Relaxed crystal structures

CsRb2Sb2Cl9 (P-3m1), relaxed in r2SCAN+rVV10:
{"group": "P-3m1", "cell": {"a": 7.435, "c": 9.109}, "sites": [["Cs", "1a", 0, 0, 0], ["Rb", "2d", "1/3", "2/3", 0.3341], ["Sb", "2d", "1/3", "2/3", 0.8064], ["Cl", "3e", 0.5, 0, 0], ["Cl", "6i", 0.1707, 0.8293, 0.6557]]}

Cs2KBi2Br9 (P-3m1), relaxed in r2SCAN+rVV10:
{"group": "P-3m1", "cell": {"a": 7.851, "c": 9.796}, "sites": [["Cs", "2d", "1/3", "2/3", 0.3365], ["K", "1a", 0, 0, 0], ["Bi", "2d", "1/3", "2/3", 0.8068], ["Br", "3e", 0.5, 0, 0], ["Br", "6i", 0.1621, 0.8379, 0.6611]]}

Cs3Bi2Br9 (P-3m1), relaxed in r2SCAN+rVV10:
{"group": "P-3m1", "cell": {"a": 7.896, "c": 9.798}, "sites": [["Cs", "1a", 0, 0, 0], ["Cs", "2d", "1/3", "2/3", 0.336], ["Bi", "2d", "1/3", "2/3", 0.8068], ["Br", "3e", 0.5, 0, 0], ["Br", "6i", 0.1638, 0.8362, 0.6593]]}

Cs3As2Cl9 (P-3m1), relaxed in r2SCAN+rVV10:
{"group": "P-3m1", "cell": {"a": 7.312, "c": 8.916}, "sites": [["Cs", "1a", 0, 0, 0], ["Cs", "2d", "1/3", "2/3", 0.3238], ["As", "2d", "1/3", "2/3", 0.8123], ["Cl", "3e", 0.5, 0, 0], ["Cl", "6i", 0.1782, 0.8218, 0.6696]]}

Cs3Sb2Cl9 (P-3m1), relaxed in r2SCAN+rVV10:
{"group": "P-3m1", "cell": {"a": 7.496, "c": 9.233}, "sites": [["Cs", "1a", 0, 0, 0], ["Cs", "2d", "1/3", "2/3", 0.3308], ["Sb", "2d", "1/3", "2/3", 0.8093], ["Cl", "3e", 0.5, 0, 0], ["Cl", "6i", 0.1714, 0.8286, 0.661]]}

Cs2RbAs2Cl9 (P-3m1), relaxed in r2SCAN+rVV10:
{"group": "P-3m1", "cell": {"a": 7.238, "c": 8.927}, "sites": [["Cs", "2d", "1/3", "2/3", 0.3266], ["Rb", "1a", 0, 0, 0], ["As", "2d", "1/3", "2/3", 0.8136], ["Cl", "3e", 0.5, 0, 0], ["Cl", "6i", 0.1757, 0.8243, 0.6722]]}

Cs3Sb2I9 (P-3m1), relaxed in r2SCAN+rVV10:
{"group": "P-3m1", "cell": {"a": 8.39, "c": 10.364}, "sites": [["Cs", "1a", 0, 0, 0], ["Cs", "2d", "1/3", "2/3", 0.3294], ["Sb", "2d", "1/3", "2/3", 0.8105], ["I", "3e", 0.5, 0, 0], ["I", "6i", 0.1656, 0.8344, 0.6614]]}

Cs3Sb2Br9 (P-3m1), relaxed in r2SCAN+rVV10:
{"group": "P-3m1", "cell": {"a": 7.829, "c": 9.668}, "sites": [["Cs", "1a", 0, 0, 0], ["Cs", "2d", "1/3", "2/3", 0.3305], ["Sb", "2d", "1/3", "2/3", 0.8087], ["Br", "3e", 0.5, 0, 0], ["Br", "6i", 0.1676, 0.8324, 0.6602]]}

Cs3Sb2Br9 (P-3m1), relaxed in r2SCAN:
{"group": "P-3m1", "cell": {"a": 7.981, "c": 9.793}, "sites": [["Cs", "1a", 0, 0, 0], ["Cs", "2d", "1/3", "2/3", 0.3297], ["Sb", "2d", "1/3", "2/3", 0.8117], ["Br", "3e", 0.5, 0, 0], ["Br", "6i", 0.1713, 0.8287, 0.6632]]}

Cs2KSb2Br9 (P-3m1), relaxed in r2SCAN+rVV10:
{"group": "P-3m1", "cell": {"a": 7.772, "c": 9.672}, "sites": [["Cs", "2d", "1/3", "2/3", 0.3319], ["K", "1a", 0, 0, 0], ["Sb", "2d", "1/3", "2/3", 0.809], ["Br", "3e", 0.5, 0, 0], ["Br", "6i", 0.1655, 0.8345, 0.6623]]}

CsK2Sb2Br9 (P-3m1), relaxed in r2SCAN+rVV10:
{"group": "P-3m1", "cell": {"a": 7.762, "c": 9.549}, "sites": [["Cs", "1a", 0, 0, 0], ["K", "2d", "1/3", "2/3", 0.3452], ["Sb", "2d", "1/3", "2/3", 0.8076], ["Br", "3e", 0.5, 0, 0], ["Br", "6i", 0.1675, 0.8325, 0.655]]}

Cs2KSb2Cl9 (P-3m1), relaxed in r2SCAN+rVV10:
{"group": "P-3m1", "cell": {"a": 7.417, "c": 9.251}, "sites": [["Cs", "2d", "1/3", "2/3", 0.3332], ["K", "1a", 0, 0, 0], ["Sb", "2d", "1/3", "2/3", 0.8097], ["Cl", "3e", 0.5, 0, 0], ["Cl", "6i", 0.1685, 0.8315, 0.6637]]}

CsTl2Bi2Br9 (P-3m1), relaxed in r2SCAN+rVV10:
{"group": "P-3m1", "cell": {"a": 7.77, "c": 9.797}, "sites": [["Cs", "1a", 0, 0, 0], ["Tl", "2d", "1/3", "2/3", 0.3913], ["Bi", "2d", "1/3", "2/3", 0.8094], ["Br", "3e", 0.5, 0, 0], ["Br", "6i", 0.1647, 0.8353, 0.6517]]}
